Relaxed structures: Pm-3n Mo3Ge(110) on Im-3m W(110)

2 cells of Mo3Ge(110) on 9 of W(110), with [1-1-1] along [1-1-1]; the film is strained by −3.9% and −3.9% in the plane and +3.2% along its normal. The learned potential PET-MAD placed the film on the substrate, for up to three pairs of terminations. DFT then relaxed up to 6 Å on each side of the interface, with the rest of the substrate held and the rest of the film rigid, and the same atoms of each slab alone.

The interface (16 Ge, 48 Mo and 54 W atoms), relaxed in r2SCAN+rVV10:
118
Lattice="8.2069 0 0 -2.7356 7.7376 0 0 0 40.32" pbc="T T F"
W 0.913 1.292 7.008
W 3.648 1.292 7.008
W 6.384 1.292 7.008
W 0.001 3.872 7.008
W 2.737 3.872 7.008
W 5.472 3.872 7.008
W -0.911 6.451 7.008
W 1.825 6.451 7.008
W 4.56 6.451 7.008
W 0.001 0.001 9.159
W 2.737 0.001 9.159
W 5.473 0.001 9.159
W -0.911 2.58 9.159
W 1.825 2.58 9.159
W 4.561 2.58 9.159
W -1.823 5.16 9.159
W 0.913 5.16 9.159
W 3.649 5.16 9.159
W 0.912 1.29 11.387
W 3.648 1.29 11.387
W 6.383 1.29 11.387
W 0 3.869 11.387
W 2.736 3.869 11.387
W 5.471 3.869 11.387
W -0.912 6.448 11.387
W 1.824 6.448 11.387
W 4.559 6.448 11.387
W 2.745 0.005 13.606
W 8.203 0.003 13.613
W -0.909 2.582 13.623
W 1.834 2.584 13.63
W 4.555 2.584 13.613
W 0.918 5.156 13.629
W 3.645 5.153 13.629
W 6.381 5.153 13.605
W 2.736 7.736 13.625
W 0.907 1.328 15.839
W 3.665 1.283 15.825
W 6.39 1.283 15.837
W 5.478 3.857 15.819
W 4.522 6.444 15.845
W -0.923 6.454 15.758
W 0.033 3.878 15.86
W 2.74 3.865 15.927
W 1.835 6.416 15.881
W -1.806 5.242 17.88
W -0.081 7.683 17.875
W 4.638 2.523 18.029
W 8.105 0.075 18.057
W -0.856 2.626 18.084
W 2.731 7.692 18.139
W 1.846 2.501 18.2
W 3.73 5.17 18.214
W 0.94 5.136 18.321
Mo 3.75 0.408 20.086
Mo 6.331 4.045 20.095
Mo -1.679 6.948 20.063
Mo 3.474 3.303 20.198
Mo -0.393 1.643 20.649
Mo 2.21 5.679 20.757
Mo 0.842 3.687 20.945
Mo 3.731 7.483 20.94
Mo 2.272 1.258 21.819
Mo 5.02 2.214 21.798
Mo 5.012 5.132 21.833
Mo -0.469 6.085 21.878
Ge -1.141 3.635 22.717
Ge 2.94 3.709 22.733
Ge 1.613 7.515 22.709
Ge -2.505 7.563 22.718
Mo 6.377 1.246 23.645
Mo 0.909 2.215 23.649
Mo 0.904 5.121 23.681
Mo 3.664 6.095 23.676
Mo 3.648 1.735 24.516
Mo 5.019 3.659 24.545
Mo -1.83 5.603 24.539
Mo -0.456 7.542 24.539
Mo 7.742 0.293 25.431
Mo -0.449 3.173 25.439
Mo 2.272 4.153 25.436
Mo 2.291 7.052 25.443
Ge 1.598 1.731 26.356
Ge 5.701 1.732 26.357
Ge 0.23 5.601 26.357
Ge 4.334 5.6 26.356
Mo 3.649 3.182 27.248
Mo -1.823 7.051 27.248
Mo 3.646 0.283 27.253
Mo 6.381 4.152 27.253
Mo -0.452 1.732 28.158
Mo 0.915 3.667 28.157
Mo 2.284 5.601 28.158
Mo 3.651 7.535 28.157
Mo 2.284 1.25 29.059
Mo 5.014 2.22 29.053
Mo 5.019 5.119 29.059
Mo -0.457 6.089 29.053
Ge -1.13 3.664 29.924
Ge 2.961 3.675 29.926
Ge -2.511 7.544 29.926
Ge 1.605 7.533 29.924
Mo 6.42 1.225 30.849
Mo 0.948 5.094 30.849
Mo 0.875 2.246 30.854
Mo 3.61 6.114 30.854
Mo 3.649 1.735 31.658
Mo 5.017 3.67 31.662
Mo -1.823 5.604 31.658
Mo -0.455 7.538 31.662
Mo 7.841 0.224 32.641
Mo -0.543 3.249 32.641
Mo 2.37 4.093 32.641
Mo 2.193 7.117 32.641
Ge 1.593 1.74 33.418
Ge 5.706 1.728 33.416
Ge 0.235 5.597 33.416
Ge 4.329 5.609 33.418

The strained slab of Pm-3n Mo3Ge(110) alone (16 Ge and 48 Mo atoms), relaxed in r2SCAN+rVV10:
64
Lattice="8.2069 0 0 -2.7356 7.7376 0 0 0 26.88" pbc="T T F"
Mo 3.811 0.207 6.767
Mo 3.566 3.266 6.767
Mo 6.549 4.079 6.768
Mo -1.903 7.137 6.767
Mo -0.422 1.748 7.712
Mo 0.966 3.668 7.711
Mo 2.314 5.617 7.711
Mo 3.702 7.536 7.711
Mo 2.339 1.241 8.304
Mo 5.041 2.234 8.303
Mo 5.074 5.11 8.304
Mo -0.431 6.103 8.303
Ge -1.116 3.691 9.415
Ge 3.028 3.66 9.414
Ge -2.443 7.528 9.414
Ge 1.62 7.559 9.415
Mo 6.392 1.281 10.274
Mo 0.989 2.198 10.275
Mo 0.921 5.149 10.274
Mo 3.725 6.067 10.275
Mo 3.689 1.738 11.176
Mo 5.059 3.671 11.172
Mo -1.782 5.607 11.176
Mo -0.413 7.54 11.172
Mo 7.778 0.299 12.047
Mo -0.398 3.179 12.05
Mo 2.307 4.168 12.048
Mo 2.338 7.048 12.05
Ge 1.64 1.737 12.985
Ge 5.743 1.738 12.986
Ge 0.272 5.607 12.986
Ge 4.375 5.606 12.985
Mo 3.688 0.289 13.882
Mo 3.69 3.188 13.876
Mo 6.423 4.158 13.882
Mo -1.781 7.057 13.876
Mo -0.41 1.738 14.787
Mo 0.957 3.673 14.785
Mo 2.325 5.607 14.787
Mo 3.693 7.542 14.785
Mo 2.326 1.256 15.688
Mo 5.056 2.226 15.682
Mo 5.061 5.125 15.688
Mo -0.416 6.095 15.682
Ge -1.088 3.67 16.553
Ge 3.002 3.681 16.555
Ge -2.469 7.55 16.555
Ge 1.647 7.539 16.553
Mo 6.461 1.232 17.478
Mo 0.916 2.252 17.482
Mo 0.99 5.1 17.478
Mo 3.652 6.12 17.482
Mo 3.69 1.741 18.287
Mo 5.058 3.676 18.29
Mo -1.781 5.61 18.287
Mo -0.413 7.544 18.29
Mo 7.883 0.23 19.269
Mo -0.501 3.255 19.27
Mo 2.412 4.099 19.269
Mo 2.234 7.123 19.27
Ge 1.635 1.746 20.047
Ge 5.748 1.734 20.045
Ge 0.277 5.603 20.045
Ge 4.37 5.615 20.047

The interface (16 Ge, 48 Mo and 54 W atoms), relaxed in r2SCAN+rVV10:
118
Lattice="8.2069 0 0 -2.7356 7.7376 0 0 0 40.32" pbc="T T F"
W 0.913 1.292 6.774
W 3.648 1.292 6.774
W 6.384 1.292 6.774
W 0.001 3.872 6.774
W 2.737 3.872 6.774
W 5.472 3.872 6.774
W -0.911 6.451 6.774
W 1.825 6.451 6.774
W 4.56 6.451 6.774
W 0.001 0.001 8.925
W 2.737 0.001 8.925
W 5.473 0.001 8.925
W -0.911 2.58 8.925
W 1.825 2.58 8.925
W 4.561 2.58 8.925
W -1.823 5.16 8.925
W 0.913 5.16 8.925
W 3.649 5.16 8.925
W 0.912 1.29 11.153
W 3.648 1.29 11.153
W 6.383 1.29 11.153
W 0 3.869 11.153
W 2.736 3.869 11.153
W 5.471 3.869 11.153
W -0.912 6.448 11.153
W 1.824 6.448 11.153
W 4.559 6.448 11.153
W 1.829 2.574 13.376
W 4.569 2.57 13.386
W 7.295 2.574 13.391
W -1.823 5.154 13.391
W 0.912 5.156 13.386
W 3.655 5.156 13.383
W 0.006 7.729 13.393
W 2.739 7.734 13.388
W 5.47 7.731 13.377
W 0.915 1.274 15.578
W 3.659 1.262 15.634
W 6.373 1.287 15.644
W 2.758 3.848 15.565
W -0.014 3.865 15.597
W 5.484 3.854 15.646
W -0.905 6.449 15.643
W 4.568 6.44 15.605
W 1.834 6.454 15.623
W 8.149 0.057 17.749
W 1.835 2.569 17.716
W 0.911 5.136 17.749
W 3.688 5.138 17.761
W 4.591 2.454 17.898
W -0.875 2.594 17.878
W -1.795 5.162 17.944
W 0.015 7.724 17.919
W 2.728 7.663 17.951
Ge 2.996 3.719 19.717
Ge -1.757 7.146 19.855
Mo 5.606 3.666 20.017
Mo 6.663 1.188 20.16
Mo 1.233 1.935 20.209
Mo 4.126 6.124 20.22
Mo 0.993 5.448 20.286
Mo 4.147 1.887 21.25
Mo -1.498 5.348 21.543
Mo 0.055 7.571 21.46
Mo -0.084 3.158 22.053
Mo 2.565 4.152 22.138
Mo 2.694 7.044 22.082
Mo 8.074 0.261 22.177
Ge 1.954 1.722 23.031
Ge 6.078 1.769 22.995
Ge 4.677 5.522 23.042
Ge 0.632 5.573 23.116
Mo 4.056 0.278 23.998
Mo 3.997 3.15 23.98
Mo -1.424 4.104 24.037
Mo -1.455 7.037 23.99
Mo -0.07 1.702 24.869
Mo 1.296 3.63 24.875
Mo 2.671 5.579 24.869
Mo 4.028 7.512 24.86
Mo 2.668 1.219 25.776
Mo 5.396 2.191 25.77
Mo 5.403 5.088 25.776
Mo -0.076 6.06 25.77
Ge -0.754 3.638 26.668
Ge 3.35 3.639 26.669
Ge -2.122 7.508 26.669
Ge 1.982 7.507 26.668
Mo 6.768 1.22 27.559
Mo 1.294 2.19 27.564
Mo 1.297 5.089 27.559
Mo 4.03 6.059 27.564
Mo 4.03 1.708 28.455
Mo 5.395 3.638 28.458
Mo -1.441 5.577 28.455
Mo -0.076 7.507 28.458
Mo -0.063 0.249 29.37
Mo -0.072 3.157 29.353
Mo 2.673 4.117 29.37
Mo 2.664 7.026 29.353
Ge 1.982 1.707 30.203
Ge 6.069 1.719 30.216
Ge 0.598 5.588 30.216
Ge 4.717 5.575 30.203
Mo 3.989 0.285 31.155
Mo 6.725 4.154 31.155
Mo 4.042 3.149 31.256
Mo -1.43 7.018 31.256
Mo -0.076 1.725 31.943
Mo 1.275 3.64 31.939
Mo 2.659 5.594 31.943
Mo 4.011 7.509 31.939
Mo 2.59 1.268 32.831
Mo 5.325 5.136 32.831
Mo 5.541 2.084 32.9
Mo 0.07 5.953 32.9
Ge -0.775 3.649 33.733
Ge 1.961 7.518 33.733

The strained slab of Pm-3n Mo3Ge(110) alone (16 Ge and 48 Mo atoms), relaxed in r2SCAN+rVV10:
64
Lattice="8.2069 0 0 -2.7356 7.7376 0 0 0 28" pbc="T T F"
Ge 3.491 3.345 6.922
Ge -1.98 7.214 6.922
Mo 1.627 1.762 7.731
Mo 4.363 5.63 7.731
Mo 6.865 0.959 7.785
Mo 1.395 4.829 7.785
Mo 4.186 1.423 8.713
Mo 5.535 3.331 8.716
Mo -1.285 5.292 8.713
Mo 0.063 7.2 8.716
Mo 0.095 2.845 9.302
Mo 2.831 6.714 9.301
Mo 2.756 3.866 9.492
Mo -2.715 7.735 9.492
Ge 2.121 1.414 10.427
Ge 6.247 1.397 10.446
Ge 0.775 5.266 10.446
Ge 4.857 5.282 10.427
Mo 4.182 2.857 11.34
Mo -1.253 3.799 11.311
Mo -1.289 6.726 11.34
Mo 1.483 7.667 11.311
Mo 0.104 1.403 12.204
Mo 1.458 3.318 12.206
Mo 2.839 5.272 12.204
Mo 4.193 7.186 12.206
Mo 2.844 0.902 13.108
Mo 5.572 1.874 13.102
Mo 5.58 4.771 13.108
Mo 0.101 5.743 13.102
Ge -0.577 3.321 14
Ge 3.526 3.322 14.001
Ge -1.945 7.191 14.001
Ge 2.158 7.19 14
Mo 6.945 0.903 14.891
Mo 1.471 1.873 14.896
Mo 1.474 4.772 14.891
Mo 4.206 5.742 14.896
Mo 4.207 1.391 15.787
Mo 5.571 3.321 15.789
Mo -1.264 5.26 15.787
Mo 0.1 7.19 15.789
Mo 0.105 2.84 16.685
Mo 2.849 3.8 16.702
Mo 2.84 6.709 16.685
Mo -2.622 7.669 16.702
Ge 2.158 1.389 17.535
Ge 6.245 1.402 17.548
Ge 0.774 5.271 17.548
Ge 4.894 5.258 17.535
Mo -1.306 3.837 18.487
Mo 1.43 7.705 18.487
Mo 4.218 2.832 18.588
Mo -1.253 6.701 18.588
Mo 0.1 1.408 19.275
Mo 1.452 3.323 19.271
Mo 2.836 5.277 19.275
Mo 4.188 7.192 19.271
Mo 2.766 0.95 20.163
Mo 5.718 1.767 20.231
Mo 5.502 4.819 20.163
Mo 0.246 5.636 20.231
Ge -0.598 3.332 21.065
Ge 2.138 7.201 21.065
